Relaxed structures from a DFT study of interstitial O near the interface of Al2O3 on GaN(0001)

They can include metastable forms and reference structures, such as a clean host or a free molecule. Learned potentials proposed many of the starting structures, and made any amorphous part.

A periodic cell (Al52Ga75H4N75O80), relaxed in HSE06:
286
Lattice="11.4785 0 0 -0.4415 11.47 0 -0.3313 -0.3754 23.6772" pbc="T T T"
N 7.865 5.496 0.039
N 0.792 10.088 0.038
N 8.742 2.455 0.112
N 2.526 4.001 0.082
N 10.958 4.782 0.124
N 6.967 8.554 0.15
N 6.541 0.173 0.233
N 0.338 1.686 0.193
N 4.752 6.264 0.161
N 3.912 9.368 0.186
N 1.687 7.061 0.251
N 10.05 7.831 0.283
N 9.156 10.887 0.276
Ga 5.162 1.483 0.672
Ga 2.159 2.191 0.703
Ga 7.358 3.737 0.669
Ga 4.313 4.47 0.746
Ga 2.547 10.625 0.738
Ga 8.303 0.729 0.847
Ga 10.477 3.006 0.767
Ga 1.227 5.242 0.798
Ga 9.581 6.003 0.795
Ga 6.558 6.75 0.763
Ga 3.486 7.574 0.809
Ga 0.345 8.355 0.828
Ga 5.674 9.828 0.824
Ga 10.965 11.336 0.793
Ga 8.69 9.081 0.876
N 5.188 1.442 2.662
N 2.114 2.2 2.672
N 10.505 2.97 2.718
N 7.399 3.727 2.67
N 4.309 4.489 2.708
N 1.231 5.262 2.739
N 9.616 6.014 2.746
N 6.533 6.786 2.724
N 3.44 7.562 2.748
N 2.542 10.622 2.703
N 10.956 11.373 2.736
N 8.291 0.691 2.774
N 0.357 8.33 2.763
N 8.727 9.09 2.8
N 5.652 9.855 2.76
Ga 3.435 0.935 3.338
Ga 5.643 3.215 3.326
Ga 7.843 5.497 3.349
Ga 4.765 6.272 3.348
Ga 6.511 0.185 3.362
Ga 0.355 1.696 3.355
Ga 8.73 2.483 3.365
Ga 2.551 3.974 3.354
Ga 10.945 4.747 3.378
Ga 1.676 7.043 3.385
Ga 10.061 7.801 3.381
Ga 6.959 8.567 3.396
Ga 3.871 9.357 3.363
Ga 0.798 10.111 3.395
Ga 9.182 10.883 3.391
N 6.521 0.179 5.312
N 3.426 0.933 5.298
N 0.35 1.689 5.313
N 8.744 2.465 5.322
N 5.645 3.221 5.287
N 2.542 3.978 5.312
N 10.946 4.742 5.331
N 7.851 5.512 5.3
N 4.761 6.285 5.301
N 1.666 7.037 5.333
N 10.065 7.804 5.332
N 6.967 8.584 5.338
N 3.868 9.354 5.314
N 0.787 10.103 5.339
N 9.188 10.879 5.339
Ga 5.189 1.444 5.941
Ga 7.409 3.734 5.94
Ga 4.316 4.495 5.916
Ga 9.613 6.017 5.95
Ga 6.532 6.79 5.936
Ga 3.435 7.564 5.937
Ga 5.635 9.867 5.949
Ga -0.085 -0.087 5.985
Ga 8.291 0.677 5.956
Ga 2.106 2.197 5.968
Ga 10.512 2.958 5.974
Ga 1.227 5.254 5.976
Ga 0.348 8.317 5.975
Ga 8.746 9.089 5.96
Ga 2.548 10.626 5.967
N -0.071 -0.099 7.942
N 8.295 0.664 7.911
N 5.179 1.447 7.888
N 2.097 2.195 7.931
N 10.524 2.945 7.938
N 7.417 3.735 7.888
N 4.312 4.505 7.86
N 1.219 5.25 7.946
N 9.61 6.011 7.898
N 6.542 6.807 7.879
N 3.43 7.57 7.884
N 0.35 8.308 7.928
N 8.763 9.09 7.909
N 5.63 9.879 7.897
N 2.537 10.627 7.918
Ga 6.512 0.198 8.549
Ga 8.739 2.449 8.528
Ga 5.638 3.232 8.49
Ga 2.571 3.972 8.536
Ga 7.846 5.523 8.54
Ga 4.769 6.295 8.472
Ga 6.975 8.61 8.493
Ga 3.864 9.357 8.53
Ga 3.427 0.931 8.575
Ga 0.353 1.662 8.628
Ga 10.908 4.745 8.57
Ga 1.683 7.045 8.552
Ga 10.061 7.781 8.552
Ga 0.794 10.08 8.598
Ga 9.198 10.876 8.568
N 5.639 3.258 10.412
N 4.779 6.317 10.392
N 6.982 8.657 10.423
N 6.487 0.244 10.502
N 3.405 0.933 10.531
N 8.742 2.453 10.465
N 2.6 3.97 10.501
N 10.879 4.743 10.547
N 7.817 5.531 10.499
N 1.706 7.014 10.527
N 10.056 7.747 10.495
N 3.851 9.367 10.474
N 9.227 10.879 10.522
N 0.35 1.625 10.636
N 0.811 10.013 10.567
Ga 7.396 3.721 11.033
Ga 1.225 5.213 11.003
Ga 6.509 6.86 11.045
Ga 8.764 9.096 11.048
Ga 5.633 9.911 11.043
Ga 10.475 2.927 11.13
Ga 4.38 4.555 11.054
Ga 3.489 7.573 11.079
Ga 8.285 0.669 11.158
Ga 5.152 1.533 11.165
Ga 2.128 2.215 11.208
Ga 0.334 8.214 11.185
Ga 2.55 10.618 11.188
Ga 9.534 6.023 11.261
Ga -0.499 11.249 11.299
H 8.333 0.64 12.697
O 1.12 5.019 12.841
O 6.564 7.366 12.81
O 4.811 2.001 12.922
O 7.327 3.398 12.863
O 4.767 4.793 12.891
O 3.853 7.472 12.887
O 9.032 8.95 12.883
O 5.34 9.948 12.862
O 0.138 7.763 13.026
O 1.826 2.44 13.066
O 10.383 3.023 13.065
O 9.005 6.122 13.115
O -0.175 10.66 13.125
O 2.597 10.916 13.074
Al 8.111 7.652 13.643
Al 5.622 3.353 13.72
Al 0.482 3.602 13.788
Al 5.282 8.332 13.795
Al 8.722 2.915 13.873
Al 4.001 6.035 13.939
Al 0.828 6.395 13.915
Al 4.195 10.831 13.916
Al 10.505 9.134 13.989
Al 1.624 -0.071 14.22
Al 2.837 2.541 14.554
O 8.627 1.342 14.734
O -0.312 5.275 14.816
O 2.397 6.214 14.782
O 6.96 8.606 14.835
Al 9.315 5.745 14.905
O 5.49 0.457 14.986
O 4.114 3.725 15.001
O 5.081 6.844 15.048
O 4.243 9.381 14.961
O 0.345 0.913 15.059
O 9.591 7.621 15.073
O 2.996 0.908 15.224
O 6.628 2.986 15.219
O 8.974 4.017 15.18
O 0.525 8.896 15.178
O 9.461 10.242 15.177
Al 10.113 0.507 15.342
O 1.33 3.232 15.373
O 1.252 10.119 15.542
Al 6.99 1.167 15.559
O 7.51 5.931 15.648
Al 7.975 9.626 15.907
Al 6.496 7.319 16.117
Al 7.464 4.217 16.295
Al 4.465 0.85 16.479
Al 2.386 6.456 16.541
O 7.257 11.086 16.509
Al 0.604 1.969 16.614
Al -0.19 5.028 16.615
Al 4.37 3.989 16.747
Al 4.037 9.139 16.653
O 10.326 1.371 16.851
O 9.712 5.83 16.948
O 2.585 8.164 16.922
O 0.743 6.395 17.015
Al 9.622 7.616 17.029
Al 0.995 9.067 16.996
O 7.972 8.279 17.068
O 6.133 1.411 17.173
O 3.828 2.392 17.279
O 5.321 8.055 17.342
O 5.943 4.525 17.394
O 3.251 5.215 17.442
O 3.94 10.748 17.434
O -0.085 3.51 17.499
O 10.763 8.915 17.479
O 8.514 3.807 17.767
Al 7.15 0.35 18.039
Al 9.583 2.447 18.009
O 1.493 1.369 18.083
O 1.569 9.838 18.555
O 8.489 1.176 18.734
Al 9.065 5.348 18.692
Al 3.311 2.331 18.967
O 9.699 7.207 19.002
Al 5.071 7.681 19.059
Al 1.523 -0.017 19.216
Al 5.898 4.645 19.223
Al 10.262 9.297 19.162
O 5.892 10.791 19.217
O 2.121 3.666 19.338
Al 4.068 10.652 19.338
O -0.636 11.012 19.347
Al 0.298 3.455 19.387
O 10.708 4.945 19.445
Al 2.934 5.31 19.383
O 4.655 6.017 19.441
O 3.755 8.81 19.449
O 8.67 10.12 19.372
O 10.556 2.182 19.508
O 1.687 6.634 19.509
O 3.383 0.615 19.588
Al 9.845 0.494 19.675
O 4.8 3.283 19.677
O 7.548 5.198 19.712
Al 1.954 8.429 19.697
Al -0.189 6.649 19.808
O 6.494 8.101 19.938
Al 7.092 9.699 19.869
O 0.111 8.48 20.107
O 1.58 -0.272 21.151
O 6.728 2.099 21.35
O 0.538 3.617 21.312
O 3.058 5.113 21.305
O 3.973 10.633 21.316
O 9.302 0.628 21.409
O 5.813 4.773 21.527
O 2.041 8.659 21.498
O 3.406 2.282 21.555
Al 5.236 2.945 21.563
O 8.964 3.851 21.59
O 10.774 6.303 21.552
O 7.223 9.764 21.637
Al 3.163 0.458 21.681
Al 7.61 5.128 21.652
O 8.019 6.921 21.727
O 10.016 9.262 21.733
O 4.832 7.644 21.752
Al 0.475 9.599 21.769
Al 8.341 2.133 21.902
Al 2.235 3.634 21.871
Al 10.608 4.511 21.918
Al 6.631 8.068 21.887
Al 4.483 5.896 21.974
Al 3.673 9.014 22.007
Al 9.631 7.52 22.133
Al 8.753 10.476 22.133
H 6.246 -0.233 22.892
H -0.013 1.29 22.851
H 1.35 6.713 22.91
N 3.095 0.512 23.656
N 5.261 2.866 23.653

A periodic cell (Al52Ga75H4N75O80, charge -1, net moment 1 μB), relaxed in HSE06:
286
Lattice="11.4785 0 0 -0.4415 11.47 0 -0.3313 -0.3754 23.6772" pbc="T T T"
N 7.864 5.494 0.038
N 0.794 10.086 0.031
N 8.741 2.452 0.108
N 2.527 3.995 0.085
N 10.956 4.782 0.106
N 6.968 8.553 0.143
N 6.54 0.172 0.227
N 0.338 1.685 0.187
N 4.753 6.261 0.15
N 1.687 7.06 0.241
N 3.909 9.365 0.167
N 10.05 7.829 0.274
N 9.154 10.885 0.272
Ga 5.158 1.481 0.667
Ga 2.16 2.186 0.7
Ga 7.357 3.734 0.663
Ga 4.313 4.47 0.738
Ga 2.548 10.622 0.727
Ga 8.302 0.728 0.841
Ga 10.477 3.009 0.754
Ga 1.224 5.24 0.784
Ga 9.584 6.001 0.783
Ga 6.557 6.749 0.754
Ga 3.488 7.574 0.793
Ga 0.345 8.356 0.817
Ga 5.67 9.826 0.808
Ga 10.966 11.334 0.783
Ga 8.69 9.078 0.867
N 5.188 1.445 2.66
N 2.115 2.203 2.67
N 10.506 2.975 2.709
N 7.4 3.73 2.667
N 4.311 4.494 2.704
N 1.231 5.266 2.729
N 9.618 6.018 2.737
N 6.534 6.79 2.717
N 3.442 7.567 2.736
N 5.652 9.86 2.748
N 2.544 10.627 2.697
N 10.957 11.379 2.729
N 8.292 0.695 2.769
N 0.358 8.336 2.755
N 8.728 9.094 2.793
Ga 3.435 0.939 3.336
Ga 5.643 3.22 3.323
Ga 2.552 3.98 3.348
Ga 7.845 5.503 3.341
Ga 4.766 6.277 3.341
Ga 6.512 0.189 3.358
Ga 0.356 1.702 3.351
Ga 8.733 2.488 3.361
Ga 10.946 4.751 3.37
Ga 1.678 7.048 3.374
Ga 10.063 7.806 3.373
Ga 6.959 8.572 3.386
Ga 3.873 9.362 3.354
Ga 0.8 10.118 3.388
Ga 9.183 10.888 3.384
N 6.524 0.19 5.309
N 3.428 0.947 5.298
N 0.354 1.702 5.31
N 8.749 2.476 5.319
N 5.647 3.231 5.285
N 2.545 3.988 5.306
N 10.949 4.751 5.322
N 7.853 5.522 5.293
N 4.763 6.295 5.294
N 1.669 7.049 5.322
N 10.066 7.814 5.323
N 6.968 8.595 5.329
N 3.87 9.367 5.306
N 0.79 10.118 5.333
N 9.191 10.892 5.331
Ga 5.191 1.456 5.943
Ga 7.413 3.744 5.938
Ga 4.317 4.507 5.917
Ga 9.617 6.025 5.944
Ga 6.535 6.8 5.931
Ga 3.439 7.576 5.93
Ga 5.637 9.877 5.946
Ga -0.083 -0.072 5.983
Ga 8.295 0.689 5.957
Ga 2.108 2.212 5.975
Ga 10.518 2.971 5.979
Ga 1.23 5.266 5.97
Ga 0.351 8.331 5.967
Ga 8.747 9.102 5.951
Ga 2.552 10.64 5.966
N -0.069 -0.074 7.938
N 8.302 0.681 7.912
N 5.182 1.463 7.89
N 2.1 2.219 7.938
N 10.533 2.964 7.943
N 7.423 3.748 7.884
N 4.313 4.522 7.86
N 1.223 5.27 7.931
N 9.617 6.02 7.887
N 6.547 6.82 7.873
N 3.438 7.589 7.872
N 0.352 8.331 7.916
N 8.763 9.111 7.895
N 5.633 9.893 7.892
N 2.544 10.65 7.914
Ga 6.517 0.212 8.55
Ga 8.748 2.468 8.535
Ga 5.643 3.252 8.492
Ga 7.854 5.537 8.539
Ga 4.772 6.313 8.473
Ga 1.689 7.064 8.538
Ga 10.057 7.796 8.534
Ga 6.98 8.625 8.491
Ga 3.865 9.373 8.533
Ga 3.428 0.956 8.587
Ga 0.359 1.681 8.649
Ga 2.568 4.003 8.555
Ga 10.922 4.766 8.583
Ga 0.798 10.107 8.591
Ga 9.206 10.89 8.574
N 5.648 3.281 10.41
N 4.783 6.338 10.39
N 6.988 8.672 10.418
N 6.497 0.254 10.499
N 3.403 0.97 10.543
N 8.758 2.474 10.471
N 2.592 4.022 10.516
N 7.828 5.546 10.491
N 1.715 7.054 10.49
N 10.044 7.765 10.461
N 3.853 9.387 10.476
N 0.817 10.055 10.549
N 9.239 10.894 10.528
N 10.9 4.772 10.556
N 0.36 1.646 10.66
Ga 7.407 3.741 11.043
Ga 6.516 6.872 11.039
Ga 5.639 9.919 11.046
Ga 10.492 2.96 11.15
Ga 4.385 4.577 11.064
Ga 1.232 5.285 11.07
Ga 3.485 7.589 11.09
Ga 0.331 8.25 11.12
Ga 8.77 9.107 11.058
Ga 8.296 0.686 11.155
Ga 5.167 1.55 11.161
Ga 2.131 2.27 11.242
Ga 2.553 10.648 11.195
Ga 9.547 6.045 11.269
Ga -0.487 11.261 11.334
H 8.34 0.657 12.694
O 6.56 7.361 12.803
O 4.867 1.998 12.91
O 7.349 3.415 12.872
O 4.767 4.791 12.897
O 1.108 5.256 12.901
O 3.822 7.443 12.9
O 0.099 7.85 12.908
O 9.024 8.951 12.886
O 5.34 9.916 12.859
O 1.833 2.648 13.072
O 10.404 3.107 13.071
O 8.99 6.108 13.103
O 2.611 10.927 13.078
O -0.156 10.648 13.154
Al 8.103 7.652 13.646
Al 5.632 3.357 13.718
Al 0.472 3.821 13.807
Al 5.27 8.294 13.802
Al 8.751 2.92 13.872
Al 4.202 10.793 13.916
Al 3.962 6.001 13.975
Al 10.548 9.06 13.993
Al 0.809 6.688 14.085
Al 1.653 -0.138 14.293
Al 2.768 2.615 14.596
O 8.653 1.333 14.719
O -0.328 5.343 14.835
O 6.936 8.595 14.839
Al 9.282 5.736 14.912
O 2.403 6.201 14.867
O 5.497 0.424 14.973
O 4.092 3.766 15.015
O 5.088 6.82 15.033
O 4.23 9.345 14.959
O 0.37 0.894 15.078
O 9.445 7.589 15.065
O 3.004 0.981 15.212
O 6.618 2.971 15.222
O 8.982 4 15.2
O 0.407 8.244 15.214
O 9.505 10.195 15.184
Al 10.134 0.467 15.337
O 1.255 3.29 15.414
Al 7 1.144 15.536
O 1.42 10.146 15.593
O 7.48 5.892 15.678
Al 7.993 9.589 15.893
Al 6.476 7.303 16.119
Al 7.461 4.189 16.316
Al 4.464 0.839 16.456
O 7.288 11.068 16.482
Al 0.582 1.944 16.616
Al -0.208 4.957 16.605
Al 2.367 6.384 16.621
Al 3.975 9.11 16.648
Al 4.392 3.973 16.762
Al 0.957 9.002 16.83
O 10.32 1.311 16.861
O 9.706 5.802 16.949
Al 9.581 7.582 17.044
O 2.567 8.089 16.99
O 7.939 8.268 17.09
O 6.145 1.383 17.152
O 0.772 6.197 17.202
O 3.847 2.378 17.278
O 5.289 8.033 17.337
O 5.954 4.497 17.421
O 10.737 8.88 17.445
O 3.942 10.736 17.422
O -0.162 3.45 17.527
O 3.295 5.177 17.5
O 8.51 3.776 17.783
Al 7.166 0.323 18.012
Al 9.6 2.425 18.008
O 1.507 1.381 18.087
O 1.538 9.812 18.501
O 8.488 1.153 18.731
Al 9.065 5.32 18.7
Al 3.278 2.31 18.943
O 9.689 7.155 18.995
Al 5.06 7.673 19.054
Al 10.294 9.309 19.116
Al 1.534 -0.05 19.174
Al 5.891 4.632 19.24
O 5.907 10.77 19.197
Al 4.08 10.646 19.316
O -0.631 11.015 19.324
Al 0.286 3.423 19.404
O 2.103 3.647 19.352
Al 2.935 5.287 19.403
O 8.689 10.097 19.375
O 10.546 2.152 19.533
O 10.689 4.901 19.503
O 4.659 6.013 19.486
O 3.757 8.815 19.459
O 3.385 0.598 19.578
O 1.708 6.622 19.564
Al 1.941 8.43 19.643
Al 9.841 0.475 19.674
O 4.78 3.275 19.685
O 7.545 5.179 19.722
Al -0.178 6.625 19.779
Al 7.105 9.675 19.849
O 6.489 8.085 19.933
O 0.095 8.466 20.082
O 1.577 -0.28 21.136
O 0.535 3.582 21.33
O 3.061 5.083 21.319
O 3.984 10.635 21.314
O 9.295 0.613 21.409
O 6.72 2.082 21.354
O 5.816 4.756 21.533
O 10.787 6.305 21.548
O 2.032 8.664 21.469
O 3.404 2.261 21.565
Al 5.226 2.931 21.554
O 8.956 3.84 21.595
Al 7.61 5.12 21.648
O 7.229 9.75 21.624
Al 3.16 0.443 21.664
O 8.022 6.914 21.726
O 10.027 9.259 21.745
Al 0.475 9.591 21.749
O 4.833 7.64 21.755
Al 8.337 2.122 21.894
Al 2.233 3.61 21.873
Al 10.606 4.511 21.882
Al 6.631 8.061 21.876
Al 4.487 5.888 21.954
Al 3.666 9.009 21.975
Al 9.639 7.515 22.118
Al 8.755 10.463 22.127
H -0.008 1.292 22.845
H 6.241 -0.229 22.885
H 1.345 6.712 22.9
N 3.093 0.506 23.653
N 5.259 2.862 23.654

A periodic cell (Al52Ga75H4N75O80, charge -2), relaxed in HSE06:
286
Lattice="11.4785 0 0 -0.4415 11.47 0 -0.3313 -0.3754 23.6772" pbc="T T T"
N 3.485 0.921 0.013
N 5.658 3.258 0.023
N 11.015 4.804 0.036
N 7.928 5.51 0.048
N 8.803 2.458 0.11
N 2.571 4.019 0.099
N 7.025 8.557 0.136
N 3.943 9.38 0.128
N 0.843 10.148 0.114
N 6.588 0.183 0.219
N 0.389 1.709 0.199
N 4.802 6.274 0.177
N 1.731 7.088 0.236
N 10.124 7.85 0.229
N 9.214 10.886 0.253
Ga 5.219 1.5 0.686
Ga 2.207 2.213 0.714
Ga 10.535 3.047 0.725
Ga 7.426 3.748 0.668
Ga 4.358 4.485 0.75
Ga 9.657 6.018 0.74
Ga 2.622 10.652 0.744
Ga 8.356 0.73 0.821
Ga 1.258 5.265 0.759
Ga 6.611 6.758 0.752
Ga 3.533 7.596 0.782
Ga 0.397 8.384 0.816
Ga 8.749 9.078 0.842
Ga 5.708 9.827 0.77
Ga 10.998 11.379 0.816
N 5.231 1.454 2.676
N 2.153 2.216 2.686
N 10.547 2.992 2.696
N 7.445 3.738 2.675
N 4.348 4.502 2.717
N 1.266 5.281 2.718
N 9.664 6.033 2.714
N 6.573 6.798 2.718
N 3.478 7.581 2.732
N 5.687 9.867 2.727
N 2.59 10.641 2.712
N 8.331 0.699 2.758
N 0.395 8.352 2.756
N 8.769 9.101 2.777
N 10.988 11.399 2.752
Ga 6.551 0.19 3.35
Ga 3.475 0.953 3.346
Ga 8.777 2.493 3.349
Ga 5.685 3.23 3.325
Ga 2.584 3.995 3.345
Ga 7.892 5.514 3.326
Ga 4.802 6.288 3.333
Ga 0.39 1.723 3.356
Ga 10.983 4.766 3.357
Ga 1.713 7.059 3.366
Ga 10.101 7.815 3.363
Ga 6.995 8.583 3.368
Ga 3.914 9.37 3.353
Ga 0.839 10.133 3.386
Ga 9.215 10.893 3.381
N 6.549 0.188 5.306
N 3.453 0.95 5.307
N 0.379 1.708 5.315
N 8.777 2.475 5.314
N 5.672 3.232 5.289
N 2.567 3.992 5.306
N 10.973 4.754 5.313
N 7.88 5.526 5.281
N 4.786 6.298 5.289
N 1.693 7.053 5.318
N 10.089 7.818 5.316
N 6.989 8.599 5.316
N 3.895 9.37 5.305
N 0.816 10.124 5.334
N 9.214 10.893 5.329
Ga 5.217 1.454 5.946
Ga 7.439 3.747 5.926
Ga 4.339 4.51 5.912
Ga 9.642 6.026 5.931
Ga 6.558 6.803 5.919
Ga 3.463 7.579 5.926
Ga 8.765 9.104 5.942
Ga 5.658 9.877 5.948
Ga -0.061 -0.069 5.981
Ga 8.317 0.688 5.952
Ga 2.132 2.215 5.979
Ga 10.542 2.975 5.976
Ga 1.252 5.268 5.964
Ga 0.373 8.336 5.96
Ga 2.577 10.641 5.971
N -0.059 -0.077 7.936
N 8.31 0.671 7.907
N 5.194 1.451 7.896
N 2.113 2.212 7.943
N 10.549 2.961 7.941
N 7.435 3.744 7.871
N 4.321 4.516 7.855
N 1.233 5.263 7.924
N 9.628 6.012 7.871
N 6.555 6.815 7.862
N 3.449 7.586 7.866
N 0.361 8.33 7.909
N 8.762 9.11 7.884
N 5.634 9.884 7.895
N 2.555 10.643 7.921
Ga 8.759 2.46 8.516
Ga 5.653 3.245 8.481
Ga 7.864 5.535 8.526
Ga 4.778 6.307 8.47
Ga 1.7 7.057 8.526
Ga 10.057 7.792 8.51
Ga 6.981 8.616 8.491
Ga 6.528 0.196 8.555
Ga 3.435 0.947 8.601
Ga 2.577 3.996 8.557
Ga 10.932 4.766 8.581
Ga 3.867 9.362 8.553
Ga 0.806 10.106 8.595
Ga 9.217 10.883 8.572
Ga 0.372 1.673 8.656
N 8.76 2.458 10.444
N 5.651 3.265 10.395
N 4.774 6.322 10.384
N 10.021 7.758 10.422
N 6.969 8.653 10.416
N 6.501 0.221 10.508
N 2.592 4.008 10.517
N 7.826 5.538 10.473
N 1.71 7.039 10.466
N 3.831 9.363 10.5
N 9.238 10.878 10.524
N 3.396 0.955 10.56
N 10.897 4.768 10.554
N 0.811 10.049 10.552
N 0.361 1.63 10.668
Ga 7.417 3.732 11.004
Ga 6.503 6.85 11.038
Ga 8.753 9.088 11.042
Ga 8.304 0.674 11.143
Ga 5.172 1.528 11.147
Ga 10.49 2.949 11.128
Ga 4.386 4.562 11.064
Ga 1.232 5.279 11.069
Ga 3.467 7.552 11.121
Ga 0.316 8.236 11.072
Ga 5.62 9.888 11.072
Ga 2.536 10.637 11.239
Ga 2.127 2.264 11.269
Ga 9.54 6.052 11.276
Ga -0.495 11.238 11.368
H 8.386 0.681 12.683
O 7.369 3.381 12.831
O 6.483 7.321 12.801
O -0.001 7.766 12.803
O 4.907 1.965 12.891
O 4.775 4.74 12.89
O 1.132 5.249 12.901
O 3.735 7.313 12.931
O 8.947 8.917 12.866
O 5.26 9.841 12.876
O 10.375 3.092 13.04
O 1.799 2.692 13.088
O 8.923 6.085 13.08
O 2.556 10.934 13.131
O -0.193 10.609 13.178
Al 5.693 3.333 13.62
Al 8.017 7.626 13.651
Al 8.748 2.873 13.841
Al 0.407 3.839 13.786
Al 5.159 8.195 13.82
Al 10.486 8.99 13.946
Al 4.144 10.724 13.941
Al 3.867 5.843 14.079
Al 0.746 6.677 14.052
Al 1.601 -0.115 14.41
Al 2.667 2.736 14.648
O 8.575 1.317 14.729
O -0.402 5.318 14.771
O 6.827 8.566 14.842
Al 9.21 5.714 14.906
O 5.407 0.379 14.988
O 0.255 0.978 15.026
O 3.906 3.991 15.034
O 2.295 6.231 14.956
O 9.298 7.568 15.047
O 4.102 9.271 14.965
O 5.013 6.756 15.053
O 0.271 8.092 15.069
O 6.488 2.965 15.201
O 8.896 3.966 15.159
O 9.421 10.164 15.156
Al 10.056 0.429 15.338
O 2.949 1.138 15.251
O 1.135 3.365 15.439
Al 6.915 1.112 15.537
O 7.402 5.867 15.658
O 1.339 10.406 15.833
Al 7.913 9.55 15.884
Al 6.387 7.278 16.128
Al 7.394 4.168 16.284
Al 4.379 0.879 16.464
Al -0.229 4.883 16.526
Al 0.78 8.959 16.463
O 7.2 11.035 16.475
Al 0.48 1.912 16.627
Al 2.241 6.43 16.712
Al 3.825 9.137 16.665
Al 4.327 4.076 16.765
O 10.246 1.209 16.898
O 9.666 5.735 16.855
Al 9.503 7.523 17.035
O 6.083 1.386 17.145
O 2.345 8.178 17.067
O 7.855 8.232 17.094
O 3.822 2.468 17.309
O 0.671 6.095 17.333
O 5.158 8.025 17.338
O 10.682 8.874 17.346
O 5.919 4.524 17.41
O 3.882 10.762 17.415
O -0.285 3.399 17.482
O 3.282 5.287 17.544
O 8.438 3.729 17.756
Al 7.05 0.278 18.02
Al 9.514 2.371 18.007
O 1.323 1.531 18.217
O 8.407 1.086 18.737
Al 9.089 5.243 18.668
O 9.657 7.021 18.89
Al 3.457 2.443 19.036
Al 10.341 9.348 19.023
O 1.942 10.088 19.03
Al 5.088 7.659 19.073
Al 5.955 4.642 19.222
O 5.816 10.7 19.192
Al 1.539 0.122 19.329
Al 0.357 3.257 19.305
Al 3.777 10.586 19.305
O -0.589 11.014 19.327
O 2.19 3.688 19.378
Al 2.981 5.332 19.447
O 8.714 10.066 19.358
O 10.46 2.129 19.529
O 10.723 4.792 19.514
O 4.731 5.988 19.52
Al 9.818 0.435 19.64
Al -0.123 6.558 19.574
O 1.775 6.615 19.59
O 3.782 8.684 19.627
O 3.381 0.79 19.656
O 4.915 3.286 19.736
O 7.59 5.144 19.73
Al 1.922 8.43 19.695
O 0.109 8.372 19.784
Al 7.092 9.685 19.825
O 6.537 8.065 19.928
O 1.522 -0.066 21.295
O 0.597 3.484 21.306
O 3.89 10.651 21.3
O 9.333 0.591 21.399
O 6.77 2.062 21.411
O 3.109 5.115 21.359
O 10.865 6.305 21.444
O 1.929 8.702 21.528
O 3.508 2.34 21.644
Al 5.311 2.958 21.622
O 8.999 3.833 21.591
O 5.883 4.769 21.602
O 7.303 9.734 21.605
Al 3.198 0.535 21.699
Al 10.677 4.504 21.731
Al 7.676 5.126 21.651
O 8.107 6.921 21.716
O 10.177 9.282 21.711
O 4.886 7.642 21.796
Al 8.403 2.116 21.888
Al 2.275 3.635 21.879
Al 6.692 8.051 21.858
Al 3.649 8.992 21.893
Al 0.531 9.773 21.888
Al 4.548 5.897 21.979
Al 9.755 7.51 22.055
Al 8.831 10.443 22.102
H 6.284 -0.194 22.876
H 0.071 1.302 22.857
H 1.376 6.751 22.894
